Relaxed surfaces of CsRb11C12N12O12 (C2)

Miller indices refer to the conventional cell with roughly a = 9.7 Å, b = 18.9 Å, c = 9.7 Å, beta = 99.8°. A slab's termination, or an adsorbate's site, needn't be the most stable one. Unless it was free, the lattice is the bulk crystal's, which may come from another functional.

A (13-3) slab (48 C, 4 Cs, 48 N, 48 O and 44 Rb atoms), relaxed in r2SCAN with the first 96 atoms held:
192
Lattice="17.3878 0 0 5.6347 17.807 0 0 0 26.629" pbc="T T F"
O 10.17 6.746 11.049
O 4.289 6.691 11.127
O 10.028 15.596 11.123
O 15.81 15.584 11.134
O 21.593 15.59 11.117
O 15.843 6.626 11.231
N 16.899 1.044 11.838
Rb 2.4 0.013 11.87
Rb 8.174 0.006 11.89
Rb 13.979 0.009 11.898
N 5.304 1.033 11.9
N 11.078 1.009 11.91
C 5.218 2.218 11.924
C 11.122 2.195 11.882
C 16.871 2.231 11.865
O 11.168 3.412 11.86
O 16.847 3.449 11.898
Cs 8.164 4.432 11.921
Rb 2.327 4.484 11.888
Rb 13.94 4.457 11.905
C 5.202 6.699 11.935
C 11.061 6.708 11.879
Rb 8.099 8.915 11.906
Rb 13.872 8.923 11.927
Rb 19.692 8.927 11.909
N 5.211 9.932 11.906
N 10.991 9.934 11.927
C 5.183 11.119 11.906
C 10.983 11.122 11.914
O 5.162 12.338 11.911
O 10.979 12.341 11.905
O 16.767 12.362 11.906
Rb 8.075 13.346 11.914
Rb 13.845 13.38 11.893
Rb 19.648 13.371 11.899
C 5.17 15.558 11.862
C 10.955 15.588 11.914
C 16.751 15.58 11.909
O 5.14 3.434 11.952
C 16.811 6.652 11.971
N 16.778 9.958 12.018
C 16.769 11.144 11.961
N 6.107 15.519 12.589
N 6.091 6.7 12.722
N 11.927 6.662 12.691
N 17.756 6.673 12.69
N 11.859 15.572 12.684
N 17.669 15.57 12.662
O 2.031 2.281 13.907
O 13.539 2.227 13.985
O 7.671 11.119 13.993
O 13.454 11.125 13.976
O 19.277 11.131 13.981
O 7.704 2.161 14.09
Rb 11.577 0.02 14.746
C 2.923 2.244 14.738
C 14.419 11.093 14.721
Rb 5.67 13.348 14.748
Rb 17.284 13.356 14.728
N 14.395 14.387 14.697
C 8.618 15.537 14.741
C 14.367 15.573 14.723
O 8.664 16.755 14.718
C 8.672 2.187 14.83
C 14.451 2.235 14.794
Rb 5.733 4.458 14.785
Rb 11.554 4.462 14.768
Rb 17.348 4.451 14.765
N 2.852 5.47 14.786
N 14.46 5.467 14.764
C 2.844 6.657 14.772
C 8.631 6.679 14.819
C 14.433 6.654 14.764
O 2.84 7.876 14.764
O 8.628 7.897 14.764
O 14.412 7.873 14.77
Rb 5.706 8.915 14.751
Rb 11.509 8.906 14.757
Rb 17.324 8.882 14.773
C 8.613 11.116 14.767
C 20.204 11.124 14.772
Rb 11.475 13.351 14.756
N 8.574 14.351 14.768
N 20.188 14.376 14.759
C 20.102 15.56 14.782
O 14.343 16.792 14.757
O 20.024 16.776 14.81
Cs 5.66 17.774 14.78
Rb 11.436 17.8 14.764
N 8.64 5.494 14.876
N 15.356 11.055 15.448
N 3.789 2.197 15.549
N 9.617 2.208 15.549
N 3.72 11.107 15.543
N 9.531 11.106 15.521
N 15.341 2.235 15.58
O 0.733 2.224 8.544
O 6.456 11.166 8.541
O 18.089 11.199 8.52
O 6.522 2.23 8.552
O 12.331 2.211 8.552
O 12.23 11.153 8.558
Rb 10.572 4.41 9.047
N 7.554 5.548 8.968
Cs 16.327 8.85 9.046
Rb 16.403 0.048 9.138
C 1.803 2.227 9.112
C 7.622 2.208 9.061
C 13.395 2.21 9.132
Rb 4.743 4.414 9.106
Rb 16.323 4.392 9.112
N 13.41 5.514 9.064
N 19.096 5.538 9.086
C 7.585 6.733 9.05
C 13.32 6.697 9.131
C 19.247 6.716 9.09
O 7.617 7.95 9.136
O 19.398 7.927 9.094
C 13.291 11.148 9.145
C 7.511 11.16 9.139
C 19.141 11.173 9.122
Rb 4.669 13.329 9.114
Rb 10.451 13.331 9.116
Rb 16.251 13.316 9.126
N 7.487 14.428 9.092
N 13.272 14.428 9.081
N 19.065 14.429 9.096
C 7.512 15.616 9.108
C 13.292 15.615 9.111
C 19.101 15.616 9.115
O 7.538 16.836 9.123
O 13.314 16.835 9.141
O 19.138 16.836 9.134
Rb 10.627 0.022 9.155
Rb 4.815 0.058 9.157
O 13.231 7.911 9.197
Rb 4.768 8.981 9.167
Rb 10.484 9.006 9.152
N 8.693 2.181 9.578
N 2.849 2.222 9.681
N 14.433 2.2 9.715
N 8.54 11.146 9.737
N 14.327 11.135 9.731
N 20.167 11.137 9.724
O 16.854 15.601 16.818
O 5.318 6.668 16.885
O 11.1 6.681 16.879
O 16.907 6.652 16.876
O 10.998 15.577 16.856
O 5.169 15.534 16.998
C 17.913 11.098 17.446
O 17.939 12.315 17.37
N 6.414 1.067 17.49
N 12.179 1.06 17.512
C 12.122 2.246 17.486
C 6.336 2.253 17.483
O 6.263 3.47 17.478
O 12.071 3.464 17.461
O 17.86 3.493 17.469
C 6.371 6.664 17.515
C 12.156 6.668 17.501
C 17.964 6.651 17.496
N 17.891 9.913 17.524
N 6.336 9.964 17.481
N 12.166 9.991 17.467
C 6.261 11.149 17.466
C 12.001 11.167 17.488
O 6.191 12.367 17.451
O 11.843 12.376 17.511
C 6.263 15.552 17.55
C 12.046 15.582 17.492
C 17.885 15.567 17.481
C 17.914 2.278 17.571
Rb 3.341 4.467 17.582
Rb 9.141 4.469 17.61
Rb 14.936 4.48 17.581
Rb 3.354 8.86 17.634
Rb 9.136 8.875 17.63
Rb 14.941 8.853 17.604
Rb 9.035 13.37 17.559
Rb 20.668 13.369 17.578
Rb 14.853 17.766 17.621
N 0.586 1.096 17.669
Cs 14.896 13.267 17.748
Rb 9.069 17.792 17.652
Rb 20.604 17.779 17.691
N 13.179 6.647 18.095
N 18.989 6.642 18.086
N 7.39 6.652 18.115
N 18.881 15.523 18.118
N 7.326 15.566 18.069
N 13.062 15.581 18.099

A (101) slab (48 C, 4 Cs, 48 N, 48 O and 44 Rb atoms), relaxed in r2SCAN:
192
Lattice="14.8866 0 0 0 18.9806 0 0 0 27.5245" pbc="T T F"
O 9.584 2.198 8.316
O 1.836 8.401 8.339
O 1.854 2.079 8.39
N 5.57 4.236 8.381
N 12.992 4.228 8.445
O 9.299 8.429 8.388
N 12.994 10.563 8.433
O 9.32 14.737 8.365
O 1.844 14.762 8.394
N 5.426 16.8 8.376
N 13.034 16.866 8.437
N 5.554 10.567 8.469
Cs 7.453 0.044 8.867
C 1.796 9.408 9.009
C 1.852 3.069 9.085
C 9.456 3.143 9.059
C 13.012 3.241 9.094
C 5.51 3.276 9.068
Rb 14.882 6.298 9.148
C 9.301 9.41 9.095
C 5.603 9.54 9.052
C 13.012 9.58 9.089
C 1.834 15.738 9.107
C 9.33 15.716 9.075
C 5.496 15.845 9.07
C 13.018 15.89 9.104
Rb 3.686 6.302 9.162
Rb 7.482 6.283 9.153
Rb 11.158 6.345 9.194
Rb 3.679 12.647 9.175
Rb 7.467 12.639 9.151
Rb 11.137 12.633 9.207
Rb 14.863 12.662 9.155
Rb 3.659 18.943 9.217
Rb 0.004 18.96 9.18
Rb 11.186 18.95 9.217
O 5.648 8.484 9.677
N 1.761 10.391 9.683
O 13.033 2.225 9.785
O 5.454 2.286 9.792
N 1.849 4.037 9.781
N 9.329 4.068 9.8
O 13.029 8.567 9.784
N 9.302 10.371 9.801
O 5.566 14.86 9.8
O 13.001 14.884 9.809
N 1.824 16.694 9.82
N 9.338 16.676 9.783
N 9.293 0.885 11.388
O 5.585 5.519 11.396
O 13.032 5.545 11.421
N 1.775 7.158 11.4
N 9.313 7.207 11.436
O 5.714 11.936 11.404
O 13.017 11.854 11.435
N 1.845 13.528 11.413
N 9.278 13.527 11.432
O 5.559 18.172 11.392
O 13.037 18.167 11.431
N 1.812 0.866 11.451
Rb 3.721 3.181 12.133
Rb 7.432 3.178 12.119
Rb 11.15 3.211 12.143
Rb 14.866 3.189 12.135
Rb 14.839 9.505 12.135
Cs 3.727 9.563 12.089
Rb 3.726 15.826 12.149
Rb 7.437 15.864 12.126
C 9.287 0.029 12.211
C 5.576 0.071 12.236
C 1.81 6.311 12.232
Rb 7.48 9.516 12.151
Rb 11.164 9.519 12.169
Rb 11.151 15.827 12.153
Rb 14.868 15.836 12.167
C 1.873 18.97 12.249
C 12.981 0.083 12.255
C 9.302 6.345 12.252
C 5.623 6.386 12.251
C 13.017 6.419 12.27
C 1.787 12.693 12.255
C 9.295 12.671 12.254
C 13.019 12.731 12.282
C 5.647 12.789 12.271
N 5.59 0.936 13.05
N 12.927 0.966 13.047
O 1.847 5.445 13.087
O 9.291 5.462 13.091
N 5.659 7.241 13.074
N 13.001 7.281 13.087
O 1.732 11.836 13.119
O 9.313 11.794 13.1
N 5.578 13.627 13.109
N 13.02 13.594 13.097
O 1.933 18.073 13.071
O 9.283 18.134 13.059
O 1.979 2.346 14.406
O 9.285 2.304 14.424
N 5.578 4.104 14.427
N 13.02 4.136 14.415
O 1.864 14.935 14.437
O 9.307 14.952 14.433
N 5.597 16.771 14.437
O 1.778 8.583 14.454
O 9.314 8.643 14.466
N 13.008 10.426 14.475
N 5.67 10.456 14.477
N 12.938 16.731 14.45
C 5.579 3.24 15.242
C 1.924 3.203 15.269
C 9.303 3.18 15.27
C 12.951 3.298 15.254
C 1.838 9.479 15.276
C 9.311 9.519 15.313
C 5.617 9.574 15.27
C 13.022 9.561 15.289
C 1.901 15.802 15.293
C 9.296 15.835 15.273
C 5.581 15.91 15.254
C 12.975 15.876 15.274
Rb 3.758 0.015 15.389
Rb 7.434 0.029 15.356
Rb 11.118 0.026 15.374
Cs 14.871 0.072 15.435
Rb 3.729 6.345 15.358
Rb 7.446 6.337 15.371
Rb 14.872 6.335 15.376
Rb 11.16 6.374 15.399
Rb 3.732 12.679 15.39
Rb 7.448 12.701 15.382
Rb 11.166 12.668 15.406
Rb 14.877 12.672 15.391
O 5.58 2.364 16.089
O 12.884 2.446 16.121
N 1.866 4.038 16.112
N 9.319 4.037 16.093
O 5.561 8.677 16.093
O 13.039 8.682 16.132
N 1.899 10.357 16.074
N 9.305 10.375 16.136
O 5.566 15.036 16.103
O 13.013 15.009 16.128
N 1.937 16.648 16.124
N 9.284 16.697 16.089
N 9.296 0.881 17.723
O 5.596 5.394 17.715
O 13.032 5.369 17.724
N 1.888 7.204 17.704
N 9.26 7.185 17.741
O 5.564 11.715 17.74
O 13.144 11.776 17.732
N 1.862 13.528 17.743
N 9.269 13.559 17.724
O 5.569 18.057 17.74
N 1.951 0.901 17.842
O 12.949 17.975 17.848
Rb 7.461 3.143 18.317
Rb 0.032 3.157 18.35
Rb 0.052 9.452 18.307
Rb 3.707 9.469 18.344
Rb 7.412 9.46 18.307
Rb 7.439 15.835 18.33
C 5.586 0.09 18.435
Rb 11.13 3.148 18.374
Rb 3.735 3.172 18.369
C 1.877 6.248 18.418
C 9.268 6.225 18.449
C 5.58 6.399 18.42
C 1.86 12.559 18.439
C 5.586 12.731 18.43
Rb 0.025 15.793 18.362
Rb 3.716 15.788 18.376
Rb 11.116 15.773 18.371
C 9.297 18.9 18.43
C 12.994 0.05 18.473
C 13.102 6.355 18.455
C 9.141 12.633 18.466
C 13.087 12.766 18.456
C 1.915 18.898 18.515
Cs 11.145 9.534 18.658
N 5.604 1.073 19.091
N 13.044 1.077 19.056
O 1.868 5.271 19.13
N 13.172 7.31 19.148
N 5.564 7.375 19.087
O 1.857 11.569 19.134
N 5.606 13.718 19.08
N 13.028 13.727 19.144
O 9.299 17.919 19.136
O 9.278 5.246 19.159
O 9.013 11.688 19.208
O 1.875 17.892 19.185

A (33-1) slab (48 C, 4 Cs, 48 N, 48 O and 44 Rb atoms), relaxed in r2SCAN with the first 96 atoms held:
192
Lattice="10.6608 0 0 2.152 29.1108 0 0 0 26.601" pbc="T T F"
O 5.968 19.338 11.042
O 4.784 4.826 11.122
O 9.07 14.529 11.106
O 2.665 24.246 11.097
O 10.132 29.086 11.099
O 1.512 9.701 11.196
O 0.579 0.951 11.761
C 1.59 1.628 11.832
Rb 5.038 0.416 11.882
N 2.579 2.282 11.91
Rb 8.764 2.846 11.882
C 5.311 4.044 11.894
Rb 1.831 5.268 11.876
O 8.029 5.822 11.89
C 9.055 6.48 11.882
N 10.058 7.117 11.877
Rb 5.562 7.681 11.878
C 2.081 8.908 11.926
Rb 9.274 10.122 11.865
C 5.869 11.362 11.945
N 6.873 11.994 11.886
Rb 2.357 12.569 11.9
C 9.586 13.757 11.896
Rb 6.132 14.97 11.892
O 1.621 15.515 11.883
C 2.671 16.134 11.864
N 3.696 16.734 11.853
Rb 9.842 17.393 11.877
C 6.444 18.573 11.863
Cs 2.951 19.821 11.899
O 9.091 20.378 11.883
C 10.096 21.067 11.902
N 11.078 21.734 11.924
Rb 6.642 22.263 11.875
C 3.191 23.51 11.913
Rb 10.361 24.676 11.87
O 5.914 25.229 11.869
C 6.934 25.896 11.88
N 7.932 26.541 11.896
Rb 3.454 27.079 11.851
C 10.654 28.283 11.853
O 4.842 10.709 12.005
N 5.832 3.288 12.647
N 2.645 8.14 12.634
N 11.168 27.506 12.589
N 10.094 13.008 12.665
N 6.91 17.833 12.666
N 3.711 22.796 12.707
O 10.416 4.422 13.949
O 5.21 28.625 13.894
O 7.222 9.262 13.951
O 4.027 14.114 13.974
O 11.415 18.989 14.048
O 8.312 23.816 13.958
O 10.482 10.239 14.613
O 6.181 0.554 14.735
Rb 3.733 2.439 14.727
Rb 7.451 4.853 14.722
O 3.005 5.405 14.721
C 4.025 6.073 14.732
N 5.022 6.717 14.748
Rb 0.544 7.256 14.703
C 7.744 8.46 14.705
Rb 4.28 9.703 14.734
C 0.833 10.915 14.684
Rb 8.006 12.133 14.734
C 4.554 13.332 14.746
Rb 11.734 14.556 14.728
O 7.272 15.109 14.742
C 8.298 15.767 14.734
N 9.3 16.404 14.729
Rb 4.805 16.968 14.73
Rb 8.517 19.409 14.717
N 6.115 21.281 14.738
C 8.829 23.044 14.748
Rb 5.375 24.257 14.744
O 11.524 24.802 14.735
C 1.914 25.422 14.716
N 2.938 26.021 14.705
Rb 9.084 26.681 14.729
C 5.686 27.861 14.715
C 7.186 1.244 14.754
N 8.169 1.91 14.776
C 0.282 3.686 14.765
N 1.821 11.569 14.762
C 11.984 18.196 14.778
C 5.112 20.65 14.797
Rb 12.26 21.856 14.752
Cs 2.193 29.108 14.751
O 4.085 19.996 14.857
N 8.258 7.683 15.441
N 5.075 12.575 15.499
N 1.888 17.427 15.486
N 9.337 22.296 15.517
N 6.152 27.12 15.518
N 0.802 2.972 15.559
O 9.759 5.417 8.539
O 6.65 10.266 8.475
O 3.333 15.12 8.524
O 7.611 24.839 8.547
O 2.276 0.582 8.558
O 10.812 19.991 8.554
Cs 3.678 10.522 8.941
O 3.474 20.754 8.914
Rb 10.118 0.859 9.047
N 4.442 7.431 9.014
C 4.458 21.469 9.006
N 2.238 26.998 9.046
O 5.576 1.367 9.117
C 6.582 2.057 9.097
N 7.563 2.729 9.078
C 10.344 4.521 9.11
Rb 6.957 5.687 9.095
O 2.36 6.226 9.12
C 3.415 6.836 9.067
C 7.19 9.368 9.084
O 9.846 11.03 9.1
C 10.804 11.784 9.103
N 1.077 12.518 9.104
C 3.933 14.249 9.117
Rb 11.18 15.429 9.071
O 6.669 15.909 9.107
C 7.657 16.624 9.097
N 8.62 17.32 9.087
Rb 4.227 17.733 9.109
C 11.405 19.074 9.079
Rb 8.012 20.281 9.069
N 5.416 22.165 9.102
C 8.202 23.942 9.108
Rb 4.808 25.125 9.077
O 10.921 25.624 9.108
C 11.923 26.32 9.077
C 5.015 28.792 9.117
Rb 3.145 3.209 9.16
Rb 10.596 8.048 9.166
Rb 7.413 12.917 9.163
Rb 11.672 22.624 9.156
Rb 8.477 27.469 9.153
N 11.991 18.184 9.611
N 10.92 3.651 9.684
N 7.721 8.495 9.695
N 4.524 13.401 9.708
N 8.786 23.071 9.672
N 5.595 27.918 9.679
O 5.369 4.004 16.831
O 2.24 8.841 16.818
O 9.646 13.737 16.831
O 6.444 18.573 16.837
O 3.258 23.409 16.876
O 10.635 28.306 16.94
N 3.186 1.31 17.416
C 9.617 5.54 17.432
N 10.679 6.072 17.416
O 5.4 9.814 17.433
O 2.195 14.69 17.419
C 3.245 15.309 17.439
O 9.657 19.522 17.409
C 10.706 20.144 17.44
C 5.943 3.131 17.474
O 8.53 4.988 17.451
Rb 6.121 6.859 17.516
C 2.803 7.967 17.468
C 6.417 10.486 17.468
N 7.412 11.134 17.504
Rb 2.939 11.734 17.518
C 10.247 12.89 17.482
N 4.272 15.905 17.461
Rb 10.399 16.577 17.525
C 7.041 17.698 17.455
N 11.731 20.743 17.472
Rb 7.217 21.42 17.545
C 3.855 22.529 17.485
O 6.462 24.382 17.461
C 7.515 24.996 17.46
N 8.545 25.588 17.46
Rb 4.015 26.258 17.536
C 11.271 27.405 17.473
C 2.14 0.762 17.554
Rb 9.284 2.056 17.582
Rb 2.482 4.425 17.616
Rb 6.726 14.167 17.599
Rb 3.532 18.994 17.627
Rb 10.996 23.843 17.605
Rb 7.777 28.702 17.613
O 1.071 0.194 17.689
Cs 9.91 9.23 17.817
N 7.626 16.855 18.043
N 11.898 26.535 17.972
N 6.504 2.29 18.088
N 3.353 7.125 18.092
N 10.839 12.076 18.104
N 4.441 21.681 18.065

A (010) slab (24 C, 2 Cs, 24 N, 24 O and 22 Rb atoms), relaxed in r2SCAN with the first 40 atoms held:
96
Lattice="9.713 0 0 -1.663 9.6018 0 0 0 33.9395" pbc="T T F"
N 8.808 1.85 13.086
N 4.874 3.061 13.104
N 3.176 6.541 13.104
N -0.758 7.751 13.086
O 1.122 4.254 14.527
O 6.928 5.347 14.527
O 2.789 0.602 14.59
O 5.26 9 14.59
Rb 0 0 15.385
C 3.394 1.239 15.434
Rb 6.873 2.413 15.373
C 0.581 3.592 15.396
Rb 4.025 4.801 15.406
C 7.469 6.009 15.396
Rb 1.177 7.188 15.373
C 4.656 8.363 15.434
N 0.058 2.952 16.249
N 7.992 6.649 16.249
N 3.985 1.856 16.259
N 4.065 7.746 16.259
O 7.739 0.549 17.68
O 5.999 4.251 17.696
O 2.051 5.351 17.696
O 0.311 9.053 17.68
Rb 4.857 0 18.511
C 8.269 1.234 18.538
Rb 2.011 2.405 18.542
Rb -0.832 4.801 18.522
Rb 6.039 7.197 18.542
C -0.219 8.368 18.538
C 5.439 3.601 18.563
C 2.611 6.001 18.563
N 8.783 1.897 19.379
N 4.897 2.972 19.411
N 3.153 6.63 19.411
N -0.733 7.705 19.379
O 3.001 0.513 20.816
O 1.145 4.263 20.841
O 6.905 5.339 20.841
O 5.049 9.089 20.816
O 2.753 0.335 8.406
O 1.284 4.464 8.434
O 6.766 5.138 8.434
O 5.297 9.267 8.406
C 3.379 1.133 9.067
C 0.648 3.68 9.104
C 7.402 5.922 9.104
C 4.671 8.469 9.067
Rb 0 0 9.164
Rb 6.88 2.401 9.315
Rb 4.025 4.801 9.259
Rb 1.17 7.201 9.315
N 3.992 1.911 9.73
N 4.058 7.691 9.73
N 0.028 2.915 9.774
N 8.022 6.687 9.774
O 7.854 0.449 11.378
O 6.04 4.321 11.417
O 2.01 5.281 11.417
O 0.196 9.153 11.378
C 8.342 1.159 12.244
C -0.292 8.443 12.244
Cs 4.857 0 12.33
Rb 1.984 2.418 12.3
C 5.448 3.683 12.275
Rb -0.832 4.801 12.31
C 2.602 5.919 12.275
Rb 6.066 7.184 12.3
C 3.487 1.199 21.701
C 0.555 3.657 21.721
C 7.495 5.945 21.721
C 4.563 8.403 21.701
Cs 0 0 21.933
Rb 6.84 2.424 21.887
Rb 4.025 4.801 21.874
Rb 1.21 7.178 21.887
N 3.95 1.862 22.567
N -0.014 3.071 22.58
N 8.064 6.531 22.58
N 4.1 7.739 22.567
O 6.012 4.29 24.136
O 2.037 5.312 24.136
O 7.623 0.538 24.23
O 0.427 9.064 24.23
Rb 2.027 2.422 24.915
C 5.399 3.55 24.907
C 2.651 6.052 24.907
Rb 6.023 7.18 24.915
Rb 4.857 0 24.971
C 8.304 1.265 24.954
Rb -0.832 4.801 24.961
C -0.254 8.337 24.954
N 8.969 1.965 25.634
N 4.808 2.836 25.638
N 3.242 6.766 25.638
N -0.919 7.637 25.634
